Relaxed structures: Amm2 BaTiO3(100) on Fm-3m MgS(100)

4 cells of BaTiO3(100) on 5 of MgS(100), with [01-1] along [01-3]; the film is strained by +2.2% and +1.9% in the plane and −1.1% along its normal. The learned potential PET-MAD placed the film on the substrate, for up to three pairs of terminations. DFT then relaxed up to 6 Å on each side of the interface, with the rest of the substrate held and the rest of the film rigid, and the same atoms of each slab alone.

The interface (20 Ba, 35 Mg, 60 O, 35 S and 20 Ti atoms), relaxed in r2SCAN+rVV10:
170
Lattice="3.6629 7.3259 0 -7.3259 3.6629 0 0 0 50.4" pbc="T T F"
S -1.833 1.828 7.366
S -5.496 5.491 7.366
S -1.833 5.491 7.366
S 1.83 5.491 7.366
S -1.833 9.153 7.366
Mg -3.666 3.662 7.549
Mg -0.003 3.662 7.549
Mg -3.666 7.325 7.549
Mg -0.003 7.325 7.549
Mg 3.66 7.325 7.549
Mg -1.832 1.831 9.977
Mg -5.495 5.494 9.977
Mg -1.832 5.494 9.977
Mg 1.831 5.494 9.977
Mg -1.832 9.156 9.977
S -3.664 3.66 10.057
S -0.001 3.66 10.057
S -3.664 7.323 10.057
S -0.001 7.323 10.057
S -3.664 10.986 10.057
Mg 0 0 12.621
S -1.832 1.831 12.621
Mg -3.663 3.663 12.621
Mg 0 3.663 12.621
S -5.494 5.494 12.621
S -1.832 5.494 12.621
S 1.831 5.494 12.621
Mg -3.663 7.326 12.621
Mg 0 7.326 12.621
S -1.832 9.157 12.621
S 0 0 15.211
Mg -1.832 1.831 15.211
S -3.663 3.663 15.211
S 0 3.663 15.211
Mg -5.494 5.494 15.211
Mg -1.832 5.494 15.211
Mg 1.831 5.494 15.211
S -3.663 7.326 15.211
S 0 7.326 15.211
Mg -1.832 9.157 15.211
Mg 0 0 17.801
S -1.832 1.831 17.801
Mg -3.663 3.663 17.801
Mg 0 3.663 17.801
S -5.494 5.494 17.801
S -1.832 5.494 17.801
S 1.831 5.494 17.801
Mg -3.663 7.326 17.801
Mg 0 7.326 17.801
S -1.832 9.157 17.801
S -0.003 0.008 20.352
Mg -1.801 1.892 20.384
S -3.683 3.601 20.42
S 0.074 3.647 20.409
Mg -5.453 5.462 20.372
Mg -1.832 5.47 20.351
Mg 1.782 5.525 20.401
S -3.725 7.334 20.425
S 0.008 7.399 20.42
Mg -1.867 9.127 20.401
Mg -7.32 3.66 22.826
S -1.819 5.46 22.769
S -1.51 1.967 23.044
S 1.734 5.76 23.043
Mg -0.299 7.37 23.047
S -5.35 5.213 23.093
Mg -3.651 7.024 23.059
S -2.083 9.062 23.08
Mg -3.362 3.603 23.202
Mg 0.08 3.96 23.17
O -3.663 6.846 25.142
O -0.59 7.266 25.11
O -2.953 3.579 25.282
O -0.012 4.51 25.288
Ti 0.766 6.192 25.526
Ti -1.331 2.561 25.552
Ti -5.124 4.622 25.566
Ti -3.077 8.504 25.567
O 0.65 1.848 25.705
O -5.725 2.962 25.702
O 2.689 5.624 25.796
O 1.738 8.264 25.783
Ba -2.087 5.531 27.117
Ba 1.563 3.669 27.433
O -4.637 4.788 27.393
O 0.653 6.34 27.444
O -2.757 8.211 27.405
Ba -0.238 9.158 27.357
O -1.153 2.928 27.453
Ba 3.389 7.39 27.586
O -2.022 1.07 29.386
O 0.832 1.86 29.386
Ti -1.319 2.804 29.397
O -5.602 2.89 29.358
O -2.899 3.724 29.408
Ti -4.889 4.59 29.405
O -0.181 4.676 29.442
O 2.658 5.471 29.372
Ti 0.504 6.379 29.401
O -3.788 6.518 29.4
O -1.054 7.335 29.42
Ti -3.072 8.19 29.405
O -1.062 2.815 31.351
Ba 1.569 3.693 31.35
O -4.725 4.646 31.351
Ba -2.094 5.524 31.35
O 0.77 6.478 31.351
Ba 3.4 7.356 31.35
O -2.893 8.309 31.351
Ba -0.263 9.188 31.35
O -1.979 1.027 33.314
O 0.789 1.843 33.314
Ti -1.269 2.75 33.314
O -5.642 2.859 33.314
O -2.874 3.674 33.314
Ti -4.932 4.581 33.314
O -0.147 4.69 33.314
O 2.62 5.505 33.314
Ti 0.563 6.413 33.314
O -3.81 6.522 33.314
O -1.043 7.337 33.314
Ti -3.1 8.244 33.314
O -1.062 2.815 35.278
Ba 1.569 3.693 35.277
O -4.725 4.646 35.278
Ba -2.094 5.524 35.277
O 0.77 6.478 35.278
Ba 3.4 7.356 35.277
O -2.893 8.309 35.278
Ba -0.263 9.188 35.277
O -1.979 1.027 37.241
O 0.789 1.843 37.241
Ti -1.269 2.75 37.241
O -5.642 2.859 37.241
O -2.874 3.674 37.241
Ti -4.932 4.581 37.241
O -0.147 4.69 37.241
O 2.62 5.505 37.241
Ti 0.563 6.413 37.241
O -3.81 6.522 37.241
O -1.043 7.337 37.241
Ti -3.1 8.244 37.241
O -1.058 2.817 39.187
Ba 1.563 3.691 39.176
O -4.721 4.648 39.187
Ba -2.1 5.522 39.176
O 0.774 6.48 39.187
Ba 3.395 7.354 39.176
O -2.889 8.311 39.187
Ba -0.268 9.185 39.176
O -2.005 1.021 41.185
O 0.768 1.851 41.186
Ti -1.257 2.752 41.202
O -5.668 2.852 41.185
O -2.895 3.682 41.186
Ti -4.92 4.584 41.202
O -0.174 4.684 41.185
O 2.6 5.513 41.186
Ti 0.575 6.415 41.202
O -3.836 6.515 41.185
O -1.063 7.345 41.186
Ti -3.088 8.247 41.202
Ba 1.545 3.688 43.004
Ba -2.118 5.52 43.004
Ba 3.376 7.351 43.004
Ba -0.287 9.183 43.004
O -1.045 2.817 43.07
O -4.708 4.649 43.07
O 0.786 6.48 43.07
O -2.877 8.312 43.07

The strained slab of Amm2 BaTiO3(100) alone (20 Ba, 60 O and 20 Ti atoms), relaxed in r2SCAN+rVV10:
100
Lattice="3.6629 7.3259 0 -7.3259 3.6629 0 0 0 30.72" pbc="T T F"
O -1.918 1.069 6.566
O 0.87 1.862 6.566
O -5.581 2.901 6.566
O -2.793 3.693 6.566
O -0.087 4.732 6.566
O 2.702 5.525 6.566
O -3.75 6.564 6.566
O -0.961 7.356 6.566
Ti -1.266 2.744 6.674
Ti -4.929 4.576 6.674
Ti 0.566 6.407 6.674
Ti -3.097 8.239 6.674
Ba 1.581 3.694 8.429
Ba -2.083 5.525 8.429
Ba 3.412 7.356 8.429
Ba -0.251 9.188 8.429
O -1.053 2.815 8.525
O -4.716 4.647 8.525
O 0.778 6.478 8.525
O -2.885 8.31 8.525
O -1.981 1.038 10.488
O 0.801 1.849 10.488
Ti -1.284 2.739 10.505
O -5.644 2.869 10.488
O -2.862 3.68 10.488
Ti -4.947 4.57 10.505
O -0.15 4.701 10.488
O 2.632 5.511 10.488
Ti 0.548 6.402 10.505
O -3.813 6.532 10.488
O -1.031 7.343 10.488
Ti -3.115 8.233 10.505
O -1.064 2.811 12.444
Ba 1.567 3.69 12.443
O -4.727 4.643 12.444
Ba -2.096 5.521 12.443
O 0.768 6.474 12.444
Ba 3.399 7.353 12.443
O -2.895 8.306 12.444
Ba -0.264 9.184 12.443
O -1.981 1.024 14.407
O 0.787 1.839 14.407
Ti -1.271 2.747 14.407
O -5.644 2.856 14.407
O -2.876 3.671 14.407
Ti -4.934 4.578 14.407
O -0.149 4.687 14.407
O 2.619 5.502 14.407
Ti 0.561 6.41 14.407
O -3.812 6.519 14.407
O -1.045 7.334 14.407
Ti -3.102 8.241 14.407
O -1.064 2.811 16.371
Ba 1.567 3.69 16.37
O -4.727 4.643 16.371
Ba -2.096 5.521 16.37
O 0.768 6.474 16.371
Ba 3.399 7.353 16.37
O -2.895 8.306 16.371
Ba -0.264 9.184 16.37
O -1.981 1.024 18.334
O 0.787 1.839 18.334
Ti -1.271 2.747 18.334
O -5.644 2.856 18.334
O -2.876 3.671 18.334
Ti -4.934 4.578 18.334
O -0.149 4.687 18.334
O 2.619 5.502 18.334
Ti 0.561 6.41 18.334
O -3.812 6.519 18.334
O -1.045 7.334 18.334
Ti -3.102 8.241 18.334
O -1.06 2.814 20.279
Ba 1.561 3.687 20.269
O -4.723 4.645 20.279
Ba -2.102 5.519 20.269
O 0.772 6.477 20.279
Ba 3.393 7.35 20.269
O -2.891 8.308 20.279
Ba -0.27 9.182 20.269
O -2.007 1.018 22.278
O 0.766 1.847 22.279
Ti -1.259 2.749 22.294
O -5.67 2.849 22.278
O -2.897 3.679 22.279
Ti -4.922 4.581 22.294
O -0.175 4.681 22.278
O 2.598 5.51 22.279
Ti 0.573 6.412 22.294
O -3.838 6.512 22.278
O -1.065 7.342 22.279
Ti -3.09 8.243 22.294
Ba 1.543 3.685 24.097
Ba -2.12 5.516 24.097
Ba 3.374 7.348 24.097
Ba -0.289 9.179 24.097
O -1.047 2.814 24.163
O -4.71 4.646 24.163
O 0.784 6.477 24.163
O -2.879 8.309 24.163

The interface (20 Ba, 35 Mg, 60 O, 35 S and 20 Ti atoms), relaxed in r2SCAN+rVV10:
170
Lattice="3.6629 7.3259 0 -7.3259 3.6629 0 0 0 50.4" pbc="T T F"
S -1.833 1.828 6.965
S -5.496 5.491 6.965
S -1.833 5.491 6.965
S 1.83 5.491 6.965
S -1.833 9.153 6.965
Mg -3.666 3.662 7.148
Mg -0.003 3.662 7.148
Mg -3.666 7.325 7.148
Mg -0.003 7.325 7.148
Mg 3.66 7.325 7.148
Mg -1.832 1.831 9.576
Mg -5.495 5.494 9.576
Mg -1.832 5.494 9.576
Mg 1.831 5.494 9.576
Mg -1.832 9.156 9.576
S -3.664 3.66 9.656
S -0.001 3.66 9.656
S -3.664 7.323 9.656
S -0.001 7.323 9.656
S -3.664 10.986 9.656
Mg 0 0 12.22
S -1.832 1.831 12.22
Mg -3.663 3.663 12.22
Mg 0 3.663 12.22
S -5.494 5.494 12.22
S -1.832 5.494 12.22
S 1.831 5.494 12.22
Mg -3.663 7.326 12.22
Mg 0 7.326 12.22
S -1.832 9.157 12.22
S 0 0 14.81
Mg -1.832 1.831 14.81
S -3.663 3.663 14.81
S 0 3.663 14.81
Mg -5.494 5.494 14.81
Mg -1.832 5.494 14.81
Mg 1.831 5.494 14.81
S -3.663 7.326 14.81
S 0 7.326 14.81
Mg -1.832 9.157 14.81
Mg 0 0 17.4
S -1.832 1.831 17.4
Mg -3.663 3.663 17.4
Mg 0 3.663 17.4
S -5.494 5.494 17.4
S -1.832 5.494 17.4
S 1.831 5.494 17.4
Mg -3.663 7.326 17.4
Mg 0 7.326 17.4
S -1.832 9.157 17.4
Mg -1.833 1.832 20.025
S -7.299 3.678 19.971
S -3.689 3.652 19.973
S -0.012 3.688 19.974
Mg -1.892 5.529 20.041
Mg 1.896 5.457 20.041
Mg -5.458 5.558 20.042
S -3.661 7.324 19.967
S 0.012 7.298 19.97
Mg -1.867 9.096 20.04
Mg -3.707 3.642 22.419
Mg -7.287 3.689 22.413
Mg -0.019 3.701 22.421
Mg 0.028 7.281 22.412
S -1.838 1.83 22.633
S -5.525 5.519 22.733
S -1.847 5.462 22.73
S 1.861 5.523 22.719
S -1.801 9.137 22.719
Mg -3.644 7.33 23.526
O -3.593 7.348 25.477
O -1.704 1.865 25.945
Ba 0.927 2.695 25.928
O -5.34 3.693 25.919
Ba -2.715 4.565 25.906
O 0.111 5.537 25.914
Ba 2.679 6.4 25.898
Ba -0.932 8.279 25.884
Ti -5.572 3.6 27.735
O 1.992 4.554 27.722
Ti -0.095 5.486 27.734
O -4.458 5.603 27.727
O -1.761 6.431 27.72
O -2.673 9.175 27.715
O 0.128 0.884 27.791
Ti -1.919 1.796 27.756
O -3.564 2.722 27.803
O -0.837 3.753 27.797
Ti -3.712 7.303 27.817
O 0.991 7.382 27.797
O -3.569 7.354 29.706
O -1.71 1.863 29.787
Ba 0.89 2.734 29.763
O -5.378 3.69 29.769
Ba -2.748 4.546 29.768
O 0.113 5.532 29.771
Ba 2.731 6.424 29.767
Ba -0.901 8.238 29.773
O 0.128 0.889 31.71
Ti -1.929 1.796 31.71
O -3.535 2.72 31.71
Ti -5.592 3.628 31.71
O -0.808 3.736 31.71
O 1.96 4.552 31.71
Ti -0.098 5.459 31.71
O -4.471 5.568 31.71
O -1.703 6.383 31.71
Ti -3.761 7.291 31.71
O 1.023 7.399 31.71
O -2.639 9.231 31.71
O -1.723 1.861 33.674
Ba 0.908 2.739 33.674
O -5.385 3.692 33.674
Ba -2.755 4.571 33.674
O 0.109 5.524 33.674
Ba 2.74 6.402 33.674
O -3.554 7.355 33.674
Ba -0.923 8.234 33.674
O 0.128 0.889 35.637
Ti -1.929 1.796 35.637
O -3.535 2.72 35.637
Ti -5.592 3.628 35.637
O -0.808 3.736 35.637
O 1.96 4.552 35.637
Ti -0.098 5.459 35.637
O -4.471 5.568 35.637
O -1.703 6.383 35.637
Ti -3.761 7.291 35.637
O 1.023 7.399 35.637
O -2.639 9.231 35.637
O -1.723 1.861 37.601
Ba 0.908 2.739 37.601
O -5.385 3.692 37.601
Ba -2.755 4.571 37.601
O 0.109 5.524 37.601
Ba 2.74 6.402 37.601
O -3.554 7.355 37.601
Ba -0.923 8.234 37.601
Ti -1.944 1.787 39.541
Ti -5.607 3.619 39.541
Ti -0.113 5.45 39.541
Ti -3.776 7.282 39.541
O 0.148 0.897 39.557
O -3.515 2.728 39.557
O -0.803 3.754 39.557
O 1.979 4.56 39.557
O -4.465 5.585 39.557
O -1.684 6.391 39.557
O 1.029 7.417 39.557
O -2.634 9.248 39.557
O -1.714 1.863 41.517
O -5.378 3.695 41.517
O 0.117 5.526 41.517
O -3.546 7.358 41.517
Ba 0.915 2.742 41.615
Ba -2.748 4.573 41.615
Ba 2.747 6.405 41.615
Ba -0.916 8.236 41.615
Ti -1.928 1.794 43.375
Ti -5.591 3.626 43.375
Ti -0.096 5.457 43.375
Ti -3.759 7.289 43.375
O 0.211 0.908 43.488
O -3.452 2.74 43.488
O -0.747 3.784 43.488
O 2.042 4.571 43.488
O -4.41 5.616 43.488
O -1.621 6.403 43.488
O 1.084 7.447 43.488
O -2.579 9.279 43.488

The strained slab of Amm2 BaTiO3(100) alone (20 Ba, 60 O and 20 Ti atoms), relaxed in r2SCAN+rVV10:
100
Lattice="3.6629 7.3259 0 -7.3259 3.6629 0 0 0 30.72" pbc="T T F"
O -1.706 1.865 6.553
Ba 0.894 2.732 6.622
O -5.369 3.696 6.553
Ba -2.77 4.564 6.622
O 0.126 5.527 6.553
Ba 2.724 6.394 6.622
O -3.538 7.359 6.553
Ba -0.939 8.227 6.622
O 0.114 0.899 8.442
Ti -1.907 1.798 8.424
O -3.549 2.73 8.443
Ti -5.571 3.63 8.424
O -0.829 3.729 8.442
O 1.946 4.562 8.443
Ti -0.076 5.461 8.424
O -4.492 5.561 8.443
O -1.717 6.393 8.442
Ti -3.739 7.292 8.425
O 1.003 7.392 8.442
O -2.66 9.224 8.442
O -1.715 1.862 10.436
O -5.378 3.694 10.435
O 0.116 5.525 10.436
O -3.547 7.357 10.436
Ba 0.912 2.738 10.457
Ba -2.751 4.569 10.457
Ba 2.743 6.401 10.457
Ba -0.919 8.232 10.457
O 0.134 0.889 12.386
Ti -1.924 1.796 12.386
O -3.53 2.721 12.386
Ti -5.587 3.628 12.386
O -0.803 3.737 12.386
O 1.965 4.552 12.386
Ti -0.093 5.459 12.386
O -4.466 5.568 12.386
O -1.698 6.383 12.386
Ti -3.756 7.291 12.386
O 1.029 7.4 12.386
O -2.634 9.231 12.386
Ba 0.913 2.74 14.35
Ba -2.749 4.571 14.35
Ba 2.745 6.402 14.35
Ba -0.918 8.234 14.35
O -1.717 1.861 14.35
O -5.38 3.693 14.35
O 0.114 5.524 14.35
O -3.549 7.356 14.35
O 0.134 0.889 16.313
Ti -1.924 1.796 16.313
O -3.53 2.721 16.313
Ti -5.587 3.628 16.313
O -0.803 3.737 16.313
O 1.965 4.552 16.313
Ti -0.093 5.459 16.313
O -4.466 5.568 16.313
O -1.698 6.383 16.313
Ti -3.756 7.291 16.313
O 1.029 7.4 16.313
O -2.634 9.231 16.313
O -1.717 1.861 18.277
Ba 0.913 2.74 18.277
O -5.38 3.693 18.277
Ba -2.749 4.571 18.277
O 0.114 5.524 18.277
Ba 2.745 6.402 18.277
O -3.549 7.356 18.277
Ba -0.918 8.234 18.277
O 0.153 0.897 20.233
Ti -1.939 1.788 20.217
O -3.51 2.729 20.233
Ti -5.602 3.619 20.217
O -0.797 3.754 20.233
O 1.984 4.56 20.233
Ti -0.107 5.451 20.217
O -4.46 5.585 20.233
O -1.679 6.392 20.233
Ti -3.77 7.282 20.217
O 1.034 7.417 20.233
O -2.629 9.248 20.233
O -1.709 1.864 22.193
O -5.372 3.695 22.193
O 0.122 5.527 22.193
O -3.541 7.358 22.193
Ba 0.92 2.742 22.291
Ba -2.743 4.574 22.291
Ba 2.752 6.405 22.291
Ba -0.911 8.236 22.291
Ti -1.922 1.794 24.051
Ti -5.585 3.626 24.051
Ti -0.091 5.457 24.051
Ti -3.754 7.289 24.051
O 0.216 0.908 24.164
O -3.447 2.74 24.164
O -0.742 3.785 24.163
O 2.048 4.571 24.164
O -4.405 5.616 24.163
O -1.615 6.403 24.164
O 1.089 7.448 24.163
O -2.573 9.279 24.163
